Relaxed structures: MgCl2 on CdPSe3

In the stack, the two sheets are strained by up to about 3% to share a cell.

The stack (Cd8Cl26Mg13P8Se24), relaxed in r2SCAN+rVV10:
79
Lattice="13.0503 0 0 -6.5252 11.3019 0 0 0 23.7687" pbc="T T F"
Se -1.016 1.937 7.001
Se 5.51 1.937 7.001
Se 2.091 3.804 7.003
Se 8.617 3.801 7.001
Se -1.079 5.563 7.001
Se 5.448 5.56 7.001
Se -4.276 7.587 7.001
Se 2.246 7.586 7
Se -1.168 9.455 6.998
Se 5.353 9.455 7
Se -4.341 11.211 6.997
Se 2.184 11.212 7.004
P -0.003 3.768 7.645
P 6.525 3.766 7.645
P -3.261 9.419 7.64
P 3.261 9.416 7.644
Cd 3.262 1.883 8.715
Cd 9.787 1.884 8.718
Cd 0 7.535 8.718
Cd 6.525 7.533 8.714
Cd -0.002 0.001 8.83
Cd 6.526 -0.001 8.832
Cd -3.263 5.65 8.832
Cd 3.261 5.65 8.832
P -0.005 3.769 9.905
P 6.525 3.766 9.907
P -3.259 9.421 9.898
P 3.262 9.413 9.904
Se 1.071 1.974 10.543
Se -2.1 3.728 10.55
Se 7.549 5.595 10.545
Se -2.177 7.632 10.548
Se 4.344 7.615 10.539
Se -5.352 9.381 10.533
Se 4.275 11.242 10.549
Se -2.25 11.26 10.536
Se 7.599 1.969 10.555
Se 4.43 3.738 10.55
Se 1.009 5.598 10.555
Se 1.171 9.376 10.553
Cl 11.353 0.761 14.031
Cl 1.826 1.608 14.032
Cl 5.335 2.483 14.021
Cl 8.843 3.364 14.014
Cl -0.68 4.229 14.023
Cl 2.827 5.093 14.009
Cl 6.326 5.972 14.015
Cl -3.208 6.834 14.022
Cl 0.306 7.699 14.015
Cl 3.815 8.584 14.025
Cl 7.328 9.443 14.038
Cl -2.2 10.302 14.035
Cl 1.312 11.186 14.018
Mg 0.297 0.166 15.392
Mg 3.82 1.041 15.404
Mg 7.339 1.91 15.4
Mg 10.847 2.797 15.396
Mg 1.337 3.643 15.387
Mg 4.838 4.523 15.383
Mg 8.344 5.397 15.385
Mg -1.184 6.252 15.401
Mg 2.319 7.115 15.386
Mg 5.826 7.994 15.384
Mg -3.708 8.867 15.396
Mg -0.19 9.728 15.399
Mg 3.315 10.606 15.397
Cl 5.832 0.458 16.769
Cl 9.343 1.333 16.769
Cl -0.192 2.201 16.765
Cl 3.33 3.073 16.768
Cl 6.838 3.943 16.763
Cl -2.703 4.81 16.769
Cl 0.82 5.672 16.769
Cl 4.326 6.544 16.763
Cl 7.837 7.413 16.766
Cl -1.695 8.28 16.771
Cl 1.813 9.148 16.766
Cl 5.323 10.02 16.769
Cl -4.212 10.891 16.773
